Relaxed structures: P-6m2 WN(10-10) on Fm-3m CaTe(100)

5 cells of WN(10-10) on 2 of CaTe(100), with [1-21-6] along [001]; the film is strained by +0.0% and −1.5% in the plane and +1.0% along its normal. The learned potential PET-MAD placed the film on the substrate, for up to three pairs of terminations. DFT then relaxed up to 6 Å on each side of the interface, with the rest of the substrate held and the rest of the film rigid, and the same atoms of each slab alone.

The interface (12 Ca, 25 N, 12 Te and 25 W atoms), relaxed in r2SCAN+rVV10:
74
Lattice="4.497 4.497 0 -4.497 4.497 0 0 0 43.2" pbc="T T F"
Te -4.494 4.496 6.958
Te 0.003 4.496 6.958
Ca -2.244 2.248 7.122
Ca -2.244 6.745 7.122
Te -2.246 2.25 10.215
Ca -4.49 4.5 10.163
Ca 0.007 4.5 10.163
Te -2.246 6.747 10.215
Te 0 0 13.368
Ca -2.248 2.248 13.368
Ca 2.248 2.248 13.368
Te 0 4.497 13.368
Ca 0 0 16.548
Te -2.248 2.248 16.548
Te 2.248 2.248 16.548
Ca 0 4.497 16.548
Ca -2.25 2.25 19.648
Ca 2.247 2.25 19.68
Te -0.002 0.002 19.777
Te -0.002 4.499 19.779
Te 2.245 2.253 22.715
Te -2.253 2.253 22.913
Ca -0.003 0.005 23.135
Ca -0.004 4.501 23.165
N -0.373 3.229 25.569
N -3.193 4.161 25.56
N 3.18 4.847 25.561
N 0.361 5.778 25.569
W -2.256 2.256 25.661
N 2.242 2.256 25.789
W 0.435 1.363 26.395
W 1.349 4.086 26.415
W -1.363 4.921 26.415
W -0.449 7.645 26.395
N -0.006 0.006 28.051
N 0.858 2.69 28.081
N -1.804 3.656 28.102
N 1.791 5.35 28.102
N -0.869 6.317 28.081
W -0.919 1.807 28.861
W 2.681 3.603 28.874
W -0.006 4.503 28.884
W -2.692 5.403 28.874
W 0.908 7.199 28.86
N 2.243 2.254 30.515
N -0.455 3.153 30.515
N -3.153 4.053 30.515
N 3.143 4.952 30.515
N 0.444 5.851 30.515
W 0.444 1.355 31.347
W -2.254 2.254 31.347
W 1.343 4.053 31.347
W -1.355 4.952 31.347
W -0.456 7.65 31.347
N -0.005 0.009 32.991
N 0.894 2.707 32.991
N -1.804 3.607 32.991
N 1.794 5.405 32.991
N -0.904 6.305 32.991
W -0.906 1.807 33.843
W 2.691 3.606 33.843
W -0.007 4.505 33.843
W -2.705 5.404 33.843
W 0.893 7.203 33.843
N 2.243 2.254 35.503
N -0.455 3.154 35.503
N -3.154 4.053 35.503
N 3.142 4.952 35.503
N 0.444 5.852 35.503
W 0.444 1.354 36.228
W -2.254 2.254 36.228
W 1.344 4.052 36.228
W -1.354 4.952 36.228
W -0.455 7.65 36.228

The strained slab of P-6m2 WN(10-10) alone (25 N and 25 W atoms), relaxed in r2SCAN+rVV10:
50
Lattice="4.497 4.497 0 -4.497 4.497 0 0 0 24" pbc="T T F"
N 2.23 2.264 6.716
N -0.468 3.163 6.717
N -3.167 4.062 6.716
N 3.129 4.962 6.717
N 0.431 5.861 6.716
W 0.431 1.364 7.437
W 1.331 4.062 7.437
W -1.367 4.962 7.437
W 2.23 6.76 7.437
W -0.468 7.66 7.437
N 0.88 2.714 9.098
N -1.818 3.613 9.098
N 4.477 4.512 9.098
N 1.779 5.412 9.098
N -0.919 6.311 9.098
W -0.919 1.814 9.885
W 2.678 3.613 9.885
W -0.02 4.513 9.885
W -2.718 5.412 9.885
W 0.88 7.211 9.885
N 2.229 2.262 11.543
N -0.469 3.162 11.543
N -3.167 4.061 11.543
N 3.129 4.96 11.543
N 0.43 5.86 11.543
W 0.43 1.363 12.376
W 1.329 4.061 12.376
W -1.369 4.961 12.376
W 2.229 6.759 12.376
W -0.469 7.659 12.376
N 0.88 2.716 14.02
N -1.818 3.615 14.02
N 4.478 4.514 14.02
N 1.78 5.414 14.02
N -0.918 6.313 14.02
W -0.92 1.815 14.871
W 2.677 3.614 14.871
W -0.021 4.513 14.871
W -2.719 5.413 14.871
W 0.879 7.212 14.871
N 2.229 2.263 16.532
N -0.469 3.162 16.532
N -3.167 4.062 16.532
N 3.128 4.961 16.532
N 0.43 5.86 16.532
W 0.43 1.363 17.257
W 1.33 4.061 17.257
W -1.368 4.96 17.257
W 2.229 6.759 17.257
W -0.469 7.659 17.257
